Relaxed surfaces of Pd2P2O7 (C2/c)

Miller indices refer to the conventional cell with roughly a = 13.2 Å, b = 5.3 Å, c = 8.0 Å, beta = 97.6°. A slab's termination, or an adsorbate's site, needn't be the most stable one. Unless it was free, the lattice is the bulk crystal's, which may come from another functional.

A (100) slab (28 O, 8 P and 8 Pd atoms), relaxed in r2SCAN:
44
Lattice="5.3217 0 0 0 8.0149 0 0 0 27.3518" pbc="T T F"
Pd 2.717 -0.001 7.799
O 2.441 1.985 7.86
O 2.985 6.027 7.86
O 4.439 0.979 8.832
O 0.985 7.045 8.838
O 4.147 3.542 8.939
P 3.467 2.208 8.956
O 1.296 4.487 8.991
P 1.967 5.827 8.969
Pd 0.122 0.087 10.34
O 2.707 2.04 10.368
O 2.743 6.041 10.368
Pd 0.003 4.093 10.454
O 4.468 1.005 11.83
P 3.401 2.08 11.818
P 2.061 6.018 11.824
O 4.003 3.526 11.906
O 1.171 4.802 11.921
O 1.305 7.389 11.862
O 2.319 1.971 12.847
O 3.157 6.084 12.852
Pd 1.37 0.395 13.649
Pd 4.031 4.5 13.703
O 4.98 2.924 14.505
O 0.496 6.826 14.5
O 3.832 0.093 15.43
O 1.342 1.369 15.445
P 0.74 2.815 15.534
O 1.807 3.89 15.522
O 3.966 5.52 15.49
P 4.722 6.892 15.528
Pd 2.664 0.802 16.898
O 0.047 2.854 16.984
Pd 2.783 4.808 17.012
O 0.082 6.869 16.984
O 3.956 0.407 18.361
O 1.486 1.353 18.413
P 0.807 2.687 18.396
P 4.628 7.082 18.383
O 1.778 3.916 18.52
O 3.645 5.865 18.514
O 5.101 2.91 19.492
O 0.324 6.883 19.492
Pd 0.057 4.895 19.552

A (100) slab (28 O, 8 P and 8 Pd atoms), relaxed in r2SCAN with the first 18 atoms held:
44
Lattice="5.3217 0 0 0 8.0149 0 0 0 26.5707" pbc="T T F"
P 0.661 1.162 11.838
P 4.661 5.169 11.838
O 1.654 0.024 11.884
O 1.325 2.583 11.866
O 3.668 4.032 11.884
O 3.997 6.591 11.866
O 4.917 1.15 12.895
O 0.404 5.157 12.895
Pd 1.33 3.564 13.676
Pd 3.991 7.571 13.676
O 2.257 1.97 14.457
O 3.065 5.978 14.457
O 3.986 0.536 15.486
P 3.322 1.958 15.514
O 4.315 3.096 15.468
O 1.336 4.544 15.486
P 2 5.966 15.514
O 1.007 7.103 15.468
O 5.031 1.031 7.796
O 0.291 5.038 7.796
Pd 3.224 1.91 8.105
Pd 2.098 5.918 8.105
O 1.765 0.101 8.85
O 3.557 4.109 8.85
P 0.667 1.196 8.925
O 1.366 2.586 8.885
P 4.654 5.204 8.925
O 3.955 6.594 8.885
O 5.284 1.111 10.356
Pd 2.488 3.348 10.42
O 0.038 5.119 10.356
Pd 2.833 7.356 10.42
O 2.595 1.981 16.916
O 2.726 5.989 16.916
Pd 0.063 3.908 16.968
Pd 5.259 7.915 16.968
O 4.241 0.748 18.399
P 3.336 1.997 18.401
O 4.215 3.264 18.386
O 1.081 4.755 18.399
P 1.985 6.004 18.401
O 1.107 7.271 18.386
O 2.283 1.999 19.42
O 3.039 6.006 19.42

A (001) slab (56 O, 16 P and 16 Pd atoms), relaxed in r2SCAN:
88
Lattice="7.1123 0 0 -3.1305 9.8704 0 0 0 30.164" pbc="T T F"
O 4.682 5.436 7.786
O 0.39 7.042 7.81
O 6.57 0.72 7.995
Pd -0.442 5.07 7.955
O 6.095 3.168 8.241
O 1.562 4.957 8.358
O -0.943 9.867 8.479
O 2.933 7.074 8.562
Pd -2.713 8.948 8.586
P 1.438 6.442 8.712
P -0.353 1.973 8.842
O 1.205 2.254 9.014
P 4.232 6.142 9.035
O -1.871 7.281 9.399
P 2.271 1.138 9.5
O 3.625 1.798 9.477
O 1.138 6.666 10.242
O 6.293 1.757 10.345
O 3.833 5.356 10.253
O 1.845 0.718 10.908
Pd -0.633 7.497 11.038
Pd 4.563 2.514 11.093
Pd 2.031 5.015 11.154
Pd -0.012 0.111 11.279
O 2.085 9.434 11.742
O 2.866 3.32 11.933
O 0.21 4.685 11.89
O -2.29 8.241 11.971
O 0.339 7.884 12.743
O 5.487 3.147 12.762
P 1.666 8.576 12.912
P -0.272 3.748 12.974
O 0.789 2.551 13.1
O 2.762 7.414 13.098
P 2.379 2.706 13.289
P 4.344 7.587 13.31
O 2.97 1.333 13.418
O 4.935 6.213 13.418
O 1.686 9.304 14.304
O -0.261 4.398 14.404
O 2.607 3.61 14.481
O -2.551 8.479 14.508
Pd 3.05 0.208 15.059
Pd 6.593 0.179 15.057
Pd 5.054 5.13 15.105
Pd 1.51 5.16 15.107
O 5.496 1.729 15.683
O 0.411 6.73 15.656
O 1.252 0.941 15.76
O 3.286 5.905 15.86
O 5.133 4.006 16.746
O 0.037 8.996 16.746
P 5.724 2.633 16.875
P 0.629 7.622 16.854
O 0.202 2.788 17.064
O 2.211 7.795 17.066
P 1.262 1.591 17.19
P 3.307 6.633 17.252
O 2.616 2.191 17.402
O 4.633 7.325 17.421
O 5.237 2.019 18.231
O 0.15 6.968 18.193
O 0.781 0.653 18.274
O 2.887 5.775 18.422
Pd 1.003 5.227 18.885
Pd 6.072 0.324 19.01
Pd 3.54 2.825 19.071
Pd -1.506 7.712 19.126
O -0.854 4.62 19.256
O 1.81 3.581 19.819
O 3.835 8.543 19.922
O 1.14 9.854 19.911
O 4.478 3.54 20.687
P -1.281 4.2 20.664
O -0.269 7.928 20.765
P 0.741 9.067 21.129
O -0.214 3.085 21.15
P 1.344 3.366 21.322
P 3.534 8.767 21.452
Pd 0.573 6.261 21.578
O 2.039 8.135 21.602
O -1.197 5.342 21.685
O 6.541 0.382 21.806
O 2.008 2.17 21.923
Pd 1.432 0.269 22.209
O 1.533 4.619 22.169
O -2.53 8.167 22.354
O 0.291 9.773 22.378

A (111) slab (42 O, 12 P and 12 Pd atoms), relaxed in r2SCAN with the first 25 atoms held:
66
Lattice="7.1123 0 0 0.9908 9.5696 0 0 0 27.0116" pbc="T T F"
O 5.22 6.963 11.236
Pd 0 0 11.458
O 2.884 2.607 11.68
O 5.266 0.395 12.134
O 7.385 6.526 12.427
P 5.791 6.321 12.467
O 5.519 4.845 12.632
O 2.686 6.433 13.105
O 1.272 4.417 13.31
O 1.764 9.196 13.318
P 4.795 0.844 13.497
Pd 3.056 3.408 13.506
Pd 6.612 3.408 13.506
P 1.318 5.972 13.515
Pd 3.552 8.193 13.506
O 4.84 2.4 13.702
O 5.339 7.19 13.694
O 3.426 0.383 13.906
O 0.593 1.971 14.38
P 0.321 0.495 14.545
O 5.84 0.29 14.585
O 0.847 6.421 14.877
O 3.229 4.21 15.332
Pd 6.112 6.816 15.554
O 1.884 9.423 15.776
O 6.642 0.432 7.113
Pd 1.211 1.621 7.913
O 0.445 3.476 7.909
O 7.534 7.611 8.261
P 7.849 9.077 8.285
O 2.407 9.155 8.323
O 4.768 9.076 9.112
O 2.785 2.306 9.19
O 3.286 7.09 9.23
P 6.88 3.642 9.265
Pd 1.481 6.16 9.326
Pd 4.596 1.314 9.368
Pd 5.024 6.054 9.421
O 5.49 3.12 9.479
P 3.396 8.618 9.503
O 6.361 0.243 9.583
O 6.839 5.175 9.552
O 2.598 4.679 10.187
O 0.72 3.023 10.404
P 2.336 3.203 10.412
O 2.85 9.122 10.803
O 4.304 7.327 16.24
P 3.762 3.663 16.648
O 5.356 3.817 16.589
O 3.477 2.171 16.841
O 0.665 3.737 17.153
O 6.425 1.694 17.317
O 6.862 6.478 17.383
Pd 1.069 0.739 17.584
Pd 4.627 0.719 17.587
Pd 1.526 5.491 17.585
P 3.821 7.721 17.626
P 6.424 3.269 17.692
O 3.263 4.55 17.783
O 3.816 9.3 17.832
O 2.435 7.258 17.963
O 6.746 8.842 18.307
O 4.866 7.221 18.703
P 6.481 7.368 18.659
O 6 3.542 19.059
O 7.139 6.837 19.846

A (20-1) slab (28 O, 8 P and 8 Pd atoms), relaxed in r2SCAN with the first 16 atoms held:
44
Lattice="5.3217 0 0 2.6608 9.6705 0 0 0 26.5376" pbc="T T F"
O 3.986 1.573 11.272
O 6.329 6.232 11.565
O 2.733 4.43 11.915
O 1.007 2.628 12.264
O 3.986 7.288 12.557
O 7.578 9.04 12.768
P 2 3.497 12.999
Pd 3.991 1.072 13.269
Pd 5.322 5.907 13.269
P 3.322 8.317 13.539
O 3.065 2.774 13.77
O 1.336 4.526 13.981
O 4.315 9.186 14.273
O 2.589 7.384 14.623
O 4.315 5.582 14.973
O 3.997 0.571 15.265
O 4.61 1.679 7.297
O 2.195 2.533 7.35
P 3.494 2.318 8.111
Pd 0.919 1.289 8.38
O 2.896 1.069 9.085
O 3.951 3.4 9.062
O 7.752 9.65 9.581
O 1.226 4.369 9.855
O 2.988 6.111 10.02
P 3.784 0.385 10.255
Pd 4.168 7.608 10.476
Pd 5.243 3.042 10.606
P 1.947 5.313 10.795
O 5.57 9.013 10.86
O 5.681 2.278 15.692
P 3.333 6.447 15.722
Pd 5.389 8.786 15.872
Pd 1.476 3.89 16.05
P 4.389 1.744 16.284
O 2.312 5.647 16.492
O 3.29 2.633 16.734
O 4.022 7.455 16.674
O 4.89 0.916 17.608
O 6.383 8.35 17.611
Pd 4.561 8.534 18.469
P 6.994 9.471 18.572
O 3.126 0.203 19.416
O 2.822 8.937 19.375
